Relaxed crystal structures

BaMgPH (P4/nmm), relaxed in r2SCAN:
{"group": "P4/nmm", "origin": 2, "cell": {"a": 4.326, "c": 9.476}, "sites": [["Ba", "2c", 0.25, 0.25, 0.3379], ["Mg", "2a", 0.75, 0.25, 0], ["P", "2c", 0.25, 0.25, 0.8473], ["H", "2b", 0.75, 0.25, 0.5]]}

Mg2P2Se6 (R-3), relaxed in r2SCAN:
{"group": "R-3", "cell": {"a": 6.424, "c": 21.094}, "sites": [["Mg", "6c", 0, 0, 0.1672], ["P", "6c", 0, 0, 0.4473], ["Se", "18f", 0.3316, -0.0056, 0.0854]]}

CaMgP2S6 (R3), relaxed in r2SCAN:
{"group": "R3", "cell": {"a": 6.303, "c": 20.464}, "sites": [["Mg", "3a", 0, 0, 0.1667], ["Ca", "3a", 0, 0, 0.8317], ["P", "3a", 0, 0, 0.4451], ["P", "3a", 0, 0, 0.5532], ["S", "9b", 0.303, -0.0389, 0.0848], ["S", "9b", 0.308, 0.3443, 0.2471]]}

NaMgPS4 (I-4), relaxed in r2SCAN:
{"group": "I-4", "cell": {"a": 6.279, "c": 7.88}, "sites": [["P", "2a", 0, 0, 0], ["Na", "2b", 0, 0, 0.5], ["Mg", "2c", 0, 0.5, 0.25], ["S", "8g", 0.1967, 0.1845, 0.1471]]}

MgP2H4 (P-4m2), relaxed in r2SCAN:
{"group": "P-4m2", "cell": {"a": 4.554, "c": 6.155}, "sites": [["Mg", "1a", 0, 0, 0], ["P", "2g", 0, 0.5, 0.1965], ["H", "4k", 0.2309, 0.5, 0.35]]}

MgPH2Br (Pmm2), relaxed in r2SCAN:
{"group": "Pmm2", "cell": {"a": 4.21, "b": 4.53, "c": 5.712}, "sites": [["Mg", "1a", 0, 0, 0], ["P", "1b", 0, 0.5, 0.2034], ["Br", "1c", 0.5, 0, 0.7426], ["H", "2f", 0.2487, 0.5, 0.369]]}

MgPH2Cl (Pmm2), relaxed in r2SCAN:
{"group": "Pmm2", "cell": {"a": 4.09, "b": 4.546, "c": 5.359}, "sites": [["Mg", "1a", 0, 0, 0], ["P", "1b", 0, 0.5, 0.2148], ["Cl", "1c", 0.5, 0, 0.7605], ["H", "2f", 0.2552, 0.5, 0.3915]]}

MgP2H4 (I-4m2), relaxed in r2SCAN:
{"group": "I-4m2", "cell": {"a": 4.535, "c": 13.697}, "sites": [["Mg", "2a", 0, 0, 0], ["P", "4f", 0, 0.5, 0.0894], ["H", "8i", 0.232, 0.5, 0.1584]]}

MgPH2Br (I212121), relaxed in r2SCAN:
{"group": "I2_12_12_1", "cell": {"a": 5.972, "b": 6.666, "c": 11.793}, "sites": [["Mg", "4c", 0, 0.25, 0.1234], ["P", "4a", 0.2012, 0, 0.25], ["Br", "4b", 0.25, 0.4698, 0], ["H", "8d", 0.3574, 0.1073, 0.3164]]}

MgPH2Br (P2221), relaxed in r2SCAN:
{"group": "P222_1", "cell": {"a": 5.909, "b": 6.171, "c": 6.207}, "sites": [["Mg", "2a", 0.2575, 0, 0], ["P", "2c", 0, 0.213, 0.25], ["Br", "2d", 0.5, 0.7677, 0.25], ["H", "4e", 0.1288, 0.3629, 0.37]]}

MgPH2Br (Pmmn), relaxed in r2SCAN:
{"group": "Pmmn", "origin": 2, "cell": {"a": 4.263, "b": 4.499, "c": 11.278}, "sites": [["Mg", "2b", 0.25, 0.75, 0.2386], ["P", "2a", 0.25, 0.25, 0.3469], ["Br", "2a", 0.25, 0.25, 0.8843], ["H", "4f", 0.4958, 0.25, 0.4309]]}
